Relaxed structures from a DFT study of Te on As's site at the extrinsic stacking fault on (111) in GaAs (F-43m)

They can include metastable forms, forms that only their symmetry keeps from distorting, and reference structures, such as a clean host or a free molecule. Many lattices were held, and may come from another functional. Learned potentials proposed many of the starting structures, and made any amorphous part.

A periodic cell with the fault and a point defect at one site (83 As, 84 Ga and 1 Te atoms, charge +1), relaxed in r2SCAN:
168
Lattice="12.0318 -6.9465 0 0 13.8931 0 0 0 22.9622" pbc="T T T"
As 10.025 -3.472 2.432
As 0.002 0 2.43
As 4.011 0 2.432
As 8.02 0 2.431
As 12.03 0 2.432
As 2.006 3.472 2.432
As 6.016 3.472 2.431
As 10.029 3.474 2.432
As 4.011 6.944 2.43
As 8.024 6.947 2.432
As 2.006 10.416 2.432
As 6.016 10.417 2.432
Ga 8.022 -4.632 3.248
Ga 12.03 -4.63 3.24
Ga 6.016 -1.161 3.24
Ga 10.026 -1.157 3.245
Ga 4.011 2.315 3.245
Ga 8.024 2.317 3.24
Ga 2.003 5.79 3.24
Ga 6.019 5.789 3.24
Ga 10.029 5.789 3.245
Ga 0.001 9.261 3.248
Ga 4.012 9.26 3.245
Ga 2.006 12.732 3.24
As 8.022 -4.631 5.705
As 12.025 -4.628 5.696
As 6.017 -1.166 5.696
As 10.026 -1.157 5.703
As 4.011 2.315 5.706
As 8.029 2.319 5.696
As 2 5.793 5.696
As 6.023 5.793 5.696
As 10.03 5.79 5.703
As 0.001 9.261 5.705
As 4.012 9.26 5.703
As 2.005 12.727 5.696
Ga 10.026 -5.789 6.524
Ga 8.024 -2.316 6.523
Ga 1.994 1.151 6.496
Ga 6.029 1.151 6.496
Ga 10.028 1.157 6.524
Ga -0.001 4.632 6.519
Ga 4.012 4.644 6.496
Ga 8.025 4.633 6.518
Ga 2.007 8.106 6.524
Ga 6.017 8.105 6.524
Ga 0 11.576 6.524
Ga 4.011 11.575 6.518
As 10.027 -5.788 8.998
As 8.021 -2.317 8.997
As 12.022 -2.31 8.994
As 1.974 1.139 8.973
As 6.048 1.139 8.972
As 10.027 1.158 8.998
As 8.032 4.637 8.993
As 4.011 4.667 8.972
As 2.004 8.104 8.997
As 6.017 8.104 8.998
As 0.001 11.576 8.998
As 4.011 11.565 8.994
Ga 4.011 2.315 9.587
Ga 8.021 -4.632 9.817
Ga 12.022 -4.617 9.812
Ga 6.009 -1.175 9.811
Ga 10.017 -1.153 9.824
Ga 8.032 2.329 9.811
Ga 1.988 5.79 9.811
Ga 6.033 5.79 9.811
Ga 10.035 5.793 9.823
Ga 0 9.261 9.817
Ga 4.01 9.251 9.823
Ga 2.012 12.719 9.812
As 8.021 -4.632 12.271
As 11.992 -4.642 12.271
As 6.046 -1.187 12.27
As 10.023 -1.157 12.278
Te 4.01 2.315 12.27
As 8.062 2.304 12.27
As 1.995 5.828 12.27
As 6.027 5.828 12.271
As 10.031 5.79 12.278
As 0 9.261 12.271
As 4.011 9.258 12.278
As 1.978 12.705 12.271
Ga 10.001 -3.467 13.112
Ga 8.028 -0.004 13.128
Ga 12.013 0.016 13.111
Ga 10.051 3.48 13.112
Ga 12.026 6.942 13.126
Ga 4.011 6.953 13.127
Ga 8.041 6.963 13.112
Ga 2 10.394 13.112
Ga 6.022 10.394 13.111
Ga 4.011 -0.212 13.179
Ga 1.822 3.579 13.18
Ga 6.199 3.578 13.177
As 10.022 -3.472 15.578
As 0.001 -0.001 15.587
As 4.011 -0.023 15.613
As 8.021 0 15.588
As 12.028 0.002 15.577
As 1.987 3.483 15.614
As 6.035 3.484 15.611
As 10.032 3.474 15.577
As 4.011 6.946 15.587
As 8.026 6.949 15.577
As 2.005 10.413 15.577
As 6.017 10.414 15.576
Ga 8.022 -4.632 16.405
Ga 12.012 -4.636 16.418
Ga 6.03 -1.173 16.418
Ga 10.029 -1.159 16.406
Ga 4.012 2.315 16.386
Ga 8.041 2.311 16.418
Ga 2 5.808 16.417
Ga 6.022 5.808 16.417
Ga 10.026 5.787 16.405
Ga 0.001 9.261 16.405
Ga 4.012 9.264 16.405
Ga 1.992 12.72 16.418
As 4.011 2.315 18.839
As 8.021 -4.632 18.855
As 12.027 -4.633 18.863
As 6.019 -1.163 18.863
As 10.027 -1.158 18.856
As 8.026 2.315 18.863
As 2.003 5.792 18.863
As 6.019 5.792 18.862
As 10.028 5.788 18.855
As 0 9.261 18.855
As 4.011 9.261 18.855
As 2.003 12.731 18.863
Ga 8.026 -2.319 19.676
Ga 12.03 -2.315 19.675
Ga 2.006 1.157 19.667
Ga 6.017 1.156 19.667
Ga 10.031 1.155 19.676
Ga 4.011 4.631 19.667
Ga 8.025 4.632 19.675
Ga 12.029 4.627 19.676
Ga 2.006 8.108 19.676
Ga 6.017 8.107 19.676
Ga 10.023 8.102 19.676
Ga 4.011 11.574 19.675
As 10.027 -5.789 22.127
As 4.011 -2.317 22.126
As 8.021 -2.317 22.127
As 2.008 1.158 22.12
As 6.014 1.158 22.121
As 10.026 1.157 22.127
As 0 4.63 22.126
As 4.011 4.628 22.12
As 8.022 4.63 22.126
As 2.005 8.103 22.127
As 6.017 8.103 22.126
As 0.001 11.576 22.127
Ga 10.026 -3.474 22.941
Ga 0.002 0 22.937
Ga 4.011 -0.001 22.939
Ga 8.021 0 22.938
Ga 2.006 3.473 22.939
Ga 6.016 3.473 22.938
Ga 10.028 3.473 22.941
Ga 0 6.946 22.94
Ga 4.011 6.944 22.938
Ga 8.023 6.946 22.941
Ga 2.006 10.418 22.941
Ga 6.016 10.418 22.94

A periodic cell with the fault and a point defect at one site (83 As, 84 Ga and 1 Te atoms, charge +1), relaxed in r2SCAN:
168
Lattice="12.0318 -6.9465 0 0 13.8931 0 0 0 22.9622" pbc="T T T"
As 6.016 -3.473 2.431
As 10.018 -3.468 2.419
As 4.014 -0.002 2.426
As 8.022 0 2.432
As 2.006 3.475 2.426
As 6.027 3.478 2.417
As 10.03 3.473 2.432
As 0.001 6.945 2.43
As 4.013 6.944 2.431
As 8.024 6.947 2.431
As 2.007 10.407 2.419
As -0.001 13.891 2.426
Ga 8.021 -4.631 3.243
Ga 12.022 -4.625 3.215
Ga 6.018 -1.159 3.244
Ga 10.027 -1.157 3.243
Ga 4.024 2.322 3.214
Ga 8.025 2.316 3.243
Ga 2.007 5.79 3.243
Ga 6.019 5.789 3.243
Ga 10.027 5.787 3.244
Ga 0.001 9.26 3.243
Ga 4.013 9.26 3.243
Ga 2.007 12.722 3.215
As 8.019 -4.63 5.702
As 12.004 -4.615 5.677
As 6.021 -1.161 5.705
As 10.024 -1.157 5.702
As 4.041 2.332 5.676
As 8.025 2.317 5.702
As 2.006 5.792 5.704
As 6.021 5.789 5.702
As 10.025 5.786 5.705
As 0.001 9.257 5.702
As 4.011 9.257 5.702
As 2.007 12.701 5.677
Ga 2.008 1.158 6.304
Ga 8.025 -2.318 6.532
Ga 6.028 1.152 6.521
Ga 10.027 1.157 6.527
Ga 0 4.642 6.521
Ga 4.013 4.643 6.521
Ga 8.021 4.63 6.532
Ga 12.024 4.623 6.521
Ga 2.007 8.106 6.532
Ga 6.017 8.103 6.527
Ga 10.017 8.1 6.521
Ga 4.021 11.569 6.521
As 8.017 -2.315 9.003
As 12.019 -2.276 8.997
As 6.057 1.148 8.997
Te 2.004 1.157 9.003
As 10.026 1.156 8.998
As 8.025 4.632 9.003
As 12.003 4.599 8.997
As 4.024 4.67 8.997
As 2.005 8.099 9.003
As 6.016 8.103 8.998
As 9.985 8.094 8.997
As 4.039 11.545 8.997
Ga 6.021 -1.162 9.846
Ga 10.005 -1.142 9.836
Ga 8.046 2.324 9.836
Ga 12.026 2.287 9.835
Ga 2.006 5.794 9.846
Ga 6.036 5.805 9.836
Ga 10.02 5.784 9.846
Ga 4.015 9.234 9.836
Ga 7.995 9.27 9.836
Ga 11.844 -4.524 9.902
Ga 4.196 2.421 9.902
Ga 2.006 12.519 9.902
As 12.019 -4.624 12.321
As 6.024 -1.163 12.289
As 10.024 -1.157 12.285
As 4.023 2.322 12.321
As 8.023 2.315 12.285
As 2.005 5.798 12.289
As 6.017 5.79 12.285
As 10.017 5.783 12.289
As -0.001 9.259 12.284
As 4.011 9.259 12.285
As 8.018 9.262 12.285
As 2.005 12.72 12.321
Ga 10.005 -3.463 13.133
Ga 4.026 -0.01 13.114
Ga 8.025 0.003 13.116
Ga 12.025 0.001 13.115
Ga 2.005 3.491 13.114
Ga 6.035 3.484 13.133
Ga 10.027 3.466 13.116
Ga 4.015 6.947 13.116
Ga 8.016 6.95 13.116
Ga 12.015 6.936 13.112
Ga 2.004 10.396 13.133
Ga 6.014 10.413 13.115
As 10.021 -3.47 15.592
As 0.001 0 15.575
As 4.011 0 15.577
As 8.021 0.002 15.58
As 12.03 -0.002 15.579
As 2.006 3.473 15.577
As 6.022 3.477 15.591
As 10.029 3.472 15.579
As 4.012 6.945 15.579
As 8.022 6.948 15.579
As 2.005 10.413 15.591
As 6.014 10.419 15.579
Ga 6.017 -1.159 16.397
Ga 10.025 -1.153 16.404
Ga -0.001 2.316 16.397
Ga 4.013 2.317 16.397
Ga 8.026 2.315 16.404
Ga 12.029 2.311 16.403
Ga 2.005 5.789 16.397
Ga 6.018 5.793 16.403
Ga 10.027 5.789 16.396
Ga 4.014 9.258 16.404
Ga 8.017 9.261 16.404
Ga 2.006 12.734 16.397
As 2.005 -1.158 18.849
As 6.015 -1.158 18.848
As 0 2.315 18.848
As 4.011 2.315 18.848
As 2.005 5.787 18.848
As 10.028 5.789 18.847
As 10.026 -1.156 18.854
As 8.023 2.315 18.854
As 6.017 5.79 18.854
As -0.001 9.26 18.854
As 4.012 9.26 18.854
As 8.019 9.262 18.854
Ga 10.026 -5.789 19.663
Ga 4.011 -2.316 19.663
Ga 8.02 -2.314 19.664
Ga 2.006 1.158 19.663
Ga 6.017 1.157 19.663
Ga 10.027 1.158 19.671
Ga 0 4.63 19.663
Ga 4.011 4.631 19.663
Ga 8.024 4.633 19.663
Ga 2.006 8.102 19.664
Ga 6.016 8.104 19.671
Ga 0 11.577 19.663
As 10.026 -5.789 22.118
As 4.011 -2.317 22.118
As 8.018 -2.313 22.118
As 2.006 1.157 22.119
As 6.017 1.157 22.118
As 10.027 1.157 22.125
As 0 4.631 22.118
As 4.012 4.631 22.118
As 8.026 4.633 22.118
As 2.007 8.099 22.118
As 6.017 8.104 22.125
As 0.001 11.576 22.118
Ga 6.016 -3.473 22.934
Ga 10.024 -3.472 22.925
Ga 0 -0.001 22.929
Ga 4.012 -0.001 22.93
Ga 8.021 0 22.936
Ga 2.006 3.474 22.93
Ga 6.021 3.475 22.924
Ga 10.028 3.474 22.936
Ga 0.001 6.945 22.934
Ga 4.012 6.945 22.936
Ga 8.023 6.947 22.936
Ga 2.006 10.415 22.926

A periodic cell with the fault and a point defect at one site (83 As, 84 Ga and 1 Te atoms, charge +1), relaxed in r2SCAN:
168
Lattice="12.0318 -6.9465 0 0 13.8931 0 0 0 22.9622" pbc="T T T"
As 6.018 -3.475 2.441
As 10.027 -3.474 2.439
As 0.001 -0.001 2.436
As 4.011 0 2.439
As 8.022 -0.001 2.437
As 2.006 3.473 2.439
As 6.015 3.472 2.442
As 10.027 3.473 2.439
As 0.001 6.948 2.441
As 4.011 6.946 2.437
As 8.022 6.946 2.439
As 2.006 10.419 2.439
Ga 8.023 -4.632 3.255
Ga 2.006 -1.158 3.252
Ga 6.018 -1.158 3.252
Ga 10.026 -1.157 3.252
Ga 0.001 2.315 3.252
Ga 4.011 2.315 3.255
Ga 8.022 2.314 3.252
Ga 2.007 5.789 3.252
Ga 6.016 5.789 3.252
Ga 10.027 5.788 3.252
Ga 0.001 9.263 3.255
Ga 4.012 9.261 3.252
As 8.021 -4.632 5.708
As 2.006 -1.159 5.706
As 6.018 -1.158 5.706
As 10.025 -1.157 5.706
As 0 2.315 5.706
As 4.011 2.315 5.709
As 8.021 2.313 5.706
As 2.007 5.79 5.706
As 6.014 5.788 5.706
As 10.026 5.788 5.706
As 0 9.261 5.708
As 4.011 9.259 5.706
Ga 10.026 -5.789 6.523
Ga 4.015 -2.318 6.519
Ga 8.023 -2.316 6.527
Ga 2.007 1.157 6.523
Ga 6.016 1.156 6.527
Ga 10.026 1.158 6.527
Ga 0.001 4.634 6.519
Ga 4.01 4.63 6.527
Ga 8.019 4.629 6.519
Ga 2.006 8.104 6.527
Ga 6.017 8.103 6.527
Ga 0.001 11.576 6.523
As 8.022 -2.317 8.999
As 2.006 1.157 8.995
As 6.015 1.155 8.999
As 10.025 1.158 8.999
As 0 4.641 8.988
As 4.009 4.63 8.999
As 8.011 4.624 8.988
As 2.006 8.104 8.999
As 6.016 8.102 8.999
As 10.024 8.104 8.995
As 0 11.574 8.995
As 4.02 11.571 8.988
Ga 6.017 -1.159 9.814
Ga 10.025 -1.157 9.813
Ga -0.001 2.327 9.786
Ga 4.011 2.315 9.813
Ga 8.019 2.312 9.813
Ga 2.005 5.789 9.814
Ga 6.013 5.787 9.814
Ga 10.014 5.781 9.786
Ga -0.001 9.259 9.813
Ga 4.011 9.259 9.814
Ga 8.019 9.261 9.813
Ga 2.016 12.727 9.786
As 2.035 -1.176 12.245
As 0 2.349 12.245
As 9.997 5.771 12.245
As 8.017 -4.63 12.272
As 6.019 -1.161 12.27
As 10.027 -1.154 12.27
As 4.014 2.317 12.272
As 8.017 2.313 12.27
As 2.004 5.792 12.27
As 6.012 5.785 12.27
As 0 9.257 12.271
As 4.014 9.26 12.27
Ga 0 -0.001 12.87
Ga 6.014 -3.473 13.1
Ga 10.016 -3.467 13.088
Ga 4.021 0.004 13.088
Ga 8.021 -0.001 13.095
Ga 2.014 3.479 13.088
Ga 6.017 3.473 13.1
Ga 10.024 3.46 13.088
Ga 0 6.944 13.1
Ga 4.01 6.946 13.095
Ga 8.009 6.95 13.088
Ga 2.006 10.407 13.088
As 6.02 -3.476 15.57
As 9.998 -3.443 15.564
Te 0 0 15.57
As 4.051 0.009 15.563
As 8.021 0 15.566
As 10.014 3.433 15.563
As 2.034 3.504 15.564
As 6.012 3.471 15.57
As 4.011 6.946 15.566
As 0 6.95 15.57
As 7.98 6.955 15.564
As 2.018 10.379 15.563
Ga 8.016 -4.628 16.414
Ga 6.041 -1.167 16.404
Ga 10.022 -1.131 16.404
Ga 4.016 2.318 16.414
Ga 8.001 2.298 16.404
Ga 2.01 5.815 16.404
Ga 5.991 5.779 16.404
Ga 4.032 9.245 16.404
Ga 0 9.256 16.414
Ga 2.191 -1.265 16.471
Ga 0 2.53 16.47
Ga 9.841 5.681 16.47
As 8.014 -4.627 18.859
As 2.018 -1.165 18.892
As 6.019 -1.159 18.856
As 10.026 -1.155 18.856
As 0 2.33 18.892
As 4.019 2.32 18.859
As 8.019 2.313 18.856
As 2.007 5.792 18.856
As 6.014 5.788 18.856
As 10.014 5.781 18.892
As 0 9.253 18.859
As 4.013 9.26 18.856
Ga 10.011 -5.779 19.679
Ga 4.031 -2.327 19.698
Ga 8.024 -2.311 19.68
Ga 2.022 1.167 19.68
Ga 6.02 1.154 19.68
Ga 10.022 1.157 19.68
Ga 4.009 4.636 19.68
Ga 8.001 4.619 19.698
Ga 0.001 4.655 19.698
Ga 2.011 8.104 19.68
Ga 6.013 8.1 19.68
Ga 0.001 11.559 19.679
As 10.027 -5.789 22.129
As 4.016 -2.319 22.142
As 8.023 -2.316 22.13
As 2.006 1.158 22.13
As 6.016 1.157 22.13
As 10.026 1.158 22.13
As 0.001 4.637 22.142
As 4.011 4.631 22.13
As 8.016 4.628 22.142
As 2.007 8.105 22.13
As 6.017 8.103 22.13
As 0.001 11.577 22.129
Ga 10.026 -3.472 22.949
Ga 0.001 0 22.945
Ga 4.013 0 22.949
Ga 8.022 0 22.948
Ga 2.007 3.475 22.949
Ga 10.027 3.471 22.949
Ga 4.012 6.947 22.948
Ga 8.02 6.947 22.949
Ga 2.007 10.418 22.949
Ga 6.022 -3.476 22.953
Ga 6.012 3.47 22.953
Ga 0.001 6.953 22.953

A periodic cell with the fault and a point defect at one site (83 As, 84 Ga and 1 Te atoms, charge +1), relaxed in r2SCAN:
168
Lattice="12.0318 -6.9465 0 0 13.8931 0 0 0 22.9622" pbc="T T T"
As 6.016 -3.473 2.428
As 10.026 -3.474 2.43
As 4.011 -0.035 2.402
As 8.031 -0.006 2.427
As 1.976 3.491 2.402
As 6.047 3.491 2.402
As 10.027 3.474 2.429
As 0 6.947 2.428
As 8.021 6.947 2.429
As 12.023 6.942 2.426
As 4.011 6.957 2.427
As 2.005 10.42 2.429
Ga 4.012 2.315 3.016
Ga 8.021 -4.631 3.246
Ga 12.023 -4.644 3.241
Ga 6.033 -1.16 3.241
Ga 8.033 2.302 3.242
Ga 2.012 5.804 3.241
Ga 6.01 5.804 3.241
Ga 0.001 9.262 3.246
Ga 1.989 12.734 3.241
Ga 10.035 -1.162 3.254
Ga 10.019 5.785 3.254
Ga 4.011 9.272 3.253
As 8.021 -4.63 5.702
As 11.992 -4.62 5.703
As 6.027 -1.197 5.703
As 10.03 -1.159 5.711
Te 4.009 2.317 5.704
As 8.061 2.326 5.703
As 1.976 5.819 5.703
As 6.045 5.819 5.703
As 10.022 5.787 5.711
As 0 9.262 5.702
As 4.011 9.267 5.71
As 1.994 12.695 5.703
Ga 8.04 -2.333 6.544
Ga 10.052 1.151 6.544
Ga 12.013 4.613 6.543
Ga 2 8.13 6.544
Ga 6.022 8.13 6.544
Ga 10.001 8.098 6.544
Ga 12.026 -2.312 6.56
Ga 1.821 1.051 6.613
Ga 6.198 1.053 6.611
Ga 8.027 4.635 6.56
Ga 4.011 4.844 6.612
Ga 4.011 11.571 6.559
As 4.01 -2.316 9.02
As 8.025 -2.319 9.009
As 1.986 1.147 9.047
As 6.035 1.147 9.045
As 10.031 1.156 9.009
As -0.001 4.632 9.02
As 8.02 4.631 9.02
As 12.027 4.628 9.009
As 4.01 4.653 9.046
As 2.004 8.11 9.009
As 6.017 8.11 9.009
As 10.022 8.102 9.009
Ga 8.021 -4.631 9.837
Ga 12.011 -4.625 9.85
Ga 6.021 -1.177 9.85
Ga 10.023 -1.156 9.838
Ga 4.011 2.315 9.818
Ga 6.029 5.804 9.85
Ga 10.027 5.79 9.837
Ga -0.001 9.263 9.837
Ga 4.01 9.259 9.837
Ga 1.999 12.715 9.849
Ga 8.04 2.32 9.85
Ga 1.99 5.804 9.85
As 8.022 -4.631 12.285
As 12.027 -4.629 12.292
As 6.018 -1.163 12.293
As 10.027 -1.158 12.285
As 4.011 2.316 12.27
As 8.027 2.317 12.293
As 2.002 5.793 12.293
As 6.02 5.793 12.293
As 10.027 5.789 12.284
As 0 9.262 12.285
As 4.011 9.262 12.285
As 2.004 12.73 12.292
Ga 10.022 -3.471 13.113
Ga 4.011 -0.001 13.103
Ga 8.023 -0.001 13.11
Ga 12.027 0.003 13.112
Ga 2.005 3.474 13.103
Ga 6.017 3.474 13.103
Ga 10.031 3.476 13.113
Ga 4.011 6.948 13.11
Ga 8.026 6.949 13.113
Ga 12.03 6.945 13.107
Ga 2.006 10.414 13.113
Ga 6.016 10.415 13.112
As 6.017 -3.475 15.576
As 10.026 -3.472 15.577
As 0.002 0 15.572
As 4.011 0.001 15.569
As 8.021 0.001 15.574
As 2.007 3.472 15.569
As 6.015 3.473 15.57
As 10.029 3.474 15.577
As -0.001 6.947 15.576
As 4.011 6.945 15.574
As 8.024 6.947 15.577
As 2.007 10.418 15.577
Ga 8.022 -4.631 16.394
Ga 2.007 -1.158 16.388
Ga 6.016 -1.158 16.389
Ga 10.026 -1.156 16.392
Ga 0.001 2.315 16.388
Ga 4.012 2.315 16.39
Ga 8.022 2.317 16.389
Ga 2.006 5.788 16.389
Ga 6.018 5.788 16.389
Ga 10.03 5.79 16.391
Ga 0.002 9.262 16.394
Ga 4.012 9.259 16.391
As 8.022 -4.631 18.848
As 2.007 -1.159 18.842
As 6.016 -1.159 18.843
As 10.023 -1.155 18.844
As 0.001 2.315 18.842
As 4.012 2.315 18.844
As 8.022 2.316 18.843
As 2.005 5.788 18.843
As 6.018 5.787 18.843
As 10.033 5.791 18.843
As 0.001 9.261 18.848
As 4.012 9.257 18.843
Ga 12.028 -2.314 19.649
Ga 8.028 4.634 19.649
Ga 4.011 11.572 19.649
Ga 10.028 -5.788 19.658
Ga 8.021 -2.316 19.659
Ga 2.006 1.157 19.654
Ga 6.018 1.157 19.655
Ga 10.026 1.159 19.659
Ga 4.011 4.632 19.654
Ga 2.006 8.103 19.658
Ga 6.018 8.102 19.658
Ga 0.003 11.577 19.658
As 10.027 -5.788 22.117
As 8.021 -2.317 22.117
As 12.022 -2.31 22.104
As 2.005 1.156 22.112
As 6.019 1.156 22.113
As 10.028 1.159 22.117
As 4.011 4.632 22.113
As 8.033 4.636 22.105
As 2.005 8.103 22.117
As 6.018 8.102 22.116
As 0.003 11.576 22.116
As 4.012 11.565 22.104
Ga 6.018 -3.475 22.93
Ga 10.026 -3.474 22.932
Ga 4.012 -0.015 22.902
Ga 8.025 -0.001 22.928
Ga 1.994 3.48 22.902
Ga 6.03 3.481 22.902
Ga 10.03 3.474 22.931
Ga 0.001 6.947 22.93
Ga 4.012 6.949 22.927
Ga 8.024 6.947 22.931
Ga 2.006 10.418 22.931
Ga -0.001 13.891 22.926

A periodic cell with the fault and a point defect at one site (83 As, 84 Ga and 1 Te atoms, charge +1), relaxed in r2SCAN:
168
Lattice="12.0318 -6.9465 0 0 13.8931 0 0 0 22.9622" pbc="T T T"
As 6.02 -3.475 2.434
As 9.999 -3.443 2.428
Te 0.001 0 2.435
As 4.051 0.009 2.428
As 8.022 0 2.43
As 10.015 3.434 2.428
As 2.034 3.504 2.428
As 6.013 3.472 2.434
As 0.001 6.95 2.434
As 4.011 6.947 2.43
As 7.982 6.956 2.428
As 2.018 10.38 2.428
Ga 8.016 -4.627 3.275
Ga 2.191 -1.264 3.334
Ga 6.042 -1.166 3.265
Ga 10.023 -1.132 3.266
Ga 4.018 2.319 3.276
Ga 8.002 2.299 3.266
Ga 0.001 2.529 3.334
Ga 9.843 5.682 3.334
Ga 2.011 5.815 3.266
Ga 5.992 5.78 3.266
Ga 4.032 9.245 3.265
Ga 0.001 9.254 3.276
As 8.015 -4.627 5.721
As 6.02 -1.159 5.717
As 10.028 -1.156 5.717
As 4.02 2.32 5.721
As 8.021 2.313 5.717
As 2.007 5.791 5.717
As 6.015 5.787 5.717
As 0.001 9.252 5.721
As 4.014 9.26 5.717
As 2.02 -1.166 5.755
As 0.001 2.33 5.755
As 10.015 5.781 5.755
Ga 10.012 -5.78 6.547
Ga 8.025 -2.31 6.549
Ga 2.023 1.167 6.548
Ga 6.021 1.153 6.549
Ga 10.022 1.156 6.549
Ga 4.011 4.636 6.549
Ga 2.013 8.103 6.549
Ga 6.014 8.099 6.549
Ga 0.002 11.558 6.548
Ga 4.033 -2.328 6.566
Ga 8.003 4.619 6.567
Ga 0.002 4.654 6.566
As 10.027 -5.79 9.01
As 4.018 -2.32 9.024
As 8.024 -2.317 9.012
As 2.007 1.157 9.01
As 6.016 1.155 9.012
As 10.027 1.158 9.012
As 0.001 4.637 9.024
As 4.01 4.63 9.012
As 8.016 4.626 9.024
As 2.007 8.105 9.012
As 6.018 8.102 9.012
As 0.001 11.576 9.01
Ga 8.021 -4.632 9.831
Ga 2.008 -1.16 9.829
Ga 6.022 -1.158 9.835
Ga 10.024 -1.155 9.835
Ga 0.001 2.316 9.829
Ga 4.012 2.315 9.831
Ga 8.021 2.31 9.835
Ga 2.009 5.791 9.835
Ga 6.012 5.789 9.835
Ga 10.026 5.787 9.829
Ga 0.001 9.26 9.831
Ga 4.013 9.256 9.835
As 8.022 -4.632 12.28
As 2.007 -1.159 12.278
As 6.019 -1.158 12.283
As 10.026 -1.157 12.283
As 0.001 2.315 12.278
As 4.012 2.315 12.28
As 8.022 2.313 12.283
As 2.008 5.789 12.283
As 6.015 5.789 12.283
As 10.028 5.788 12.278
As 0.001 9.261 12.28
As 4.012 9.259 12.283
Ga 6.016 -3.474 13.1
Ga 10.027 -3.474 13.099
Ga 0.001 -0.001 13.098
Ga 4.012 -0.001 13.099
Ga 8.022 -0.001 13.105
Ga 2.006 3.473 13.099
Ga 6.017 3.473 13.1
Ga 10.027 3.472 13.099
Ga 0.001 6.945 13.1
Ga 4.011 6.946 13.105
Ga 8.021 6.945 13.099
Ga 2.007 10.419 13.099
As 6.014 -3.472 15.567
As 10.027 -3.473 15.567
As 0.001 0 15.567
As 4.012 0 15.567
As 8.022 0 15.572
As 2.006 3.474 15.567
As 6.019 3.475 15.567
As 10.027 3.472 15.567
As 0 6.943 15.567
As 4.011 6.946 15.572
As 8.021 6.946 15.567
As 2.006 10.419 15.567
Ga 8.019 -4.629 16.376
Ga 2.007 -1.158 16.38
Ga 6.017 -1.158 16.385
Ga 10.027 -1.158 16.385
Ga 0.001 2.316 16.38
Ga 4.015 2.317 16.376
Ga 8.022 2.316 16.385
Ga 2.006 5.789 16.385
Ga 6.017 5.789 16.385
Ga 10.027 5.788 16.38
Ga 0.001 9.258 16.377
Ga 4.011 9.262 16.385
As 8.011 -4.625 18.831
As 2.007 -1.159 18.838
As 6.016 -1.157 18.842
As 10.026 -1.157 18.842
As 0 2.318 18.837
As 4.02 2.321 18.831
As 8.021 2.315 18.842
As 2.006 5.789 18.842
As 6.015 5.789 18.842
As 10.025 5.788 18.838
As 0 9.251 18.831
As 4.01 9.262 18.842
Ga 10.015 -5.782 19.628
Ga 2.017 1.165 19.628
Ga 0 11.565 19.628
Ga 4.013 -2.316 19.65
Ga 8.022 -2.314 19.655
Ga 6.017 1.157 19.655
Ga 10.025 1.158 19.655
Ga 0 4.634 19.65
Ga 4.01 4.632 19.655
Ga 8.02 4.63 19.651
Ga 2.007 8.104 19.655
Ga 6.015 8.103 19.655
As 9.996 -5.771 22.09
As 4.02 -2.32 22.111
As 8.021 -2.314 22.115
As 2.035 1.176 22.09
As 6.017 1.158 22.115
As 10.026 1.157 22.115
As 0 4.642 22.111
As 4.011 4.632 22.115
As 8.012 4.626 22.111
As 2.006 8.104 22.115
As 6.015 8.104 22.115
As 0 11.543 22.09
Ga 0 0 22.709
Ga 6.023 -3.477 22.938
Ga 10.033 -3.457 22.928
Ga 4.021 -0.013 22.928
Ga 8.021 0 22.935
Ga 1.999 3.49 22.928
Ga 6.009 3.47 22.938
Ga 10.01 3.472 22.928
Ga 4.011 6.947 22.935
Ga 8.011 6.933 22.928
Ga 0 6.955 22.938
Ga 2.022 10.418 22.928
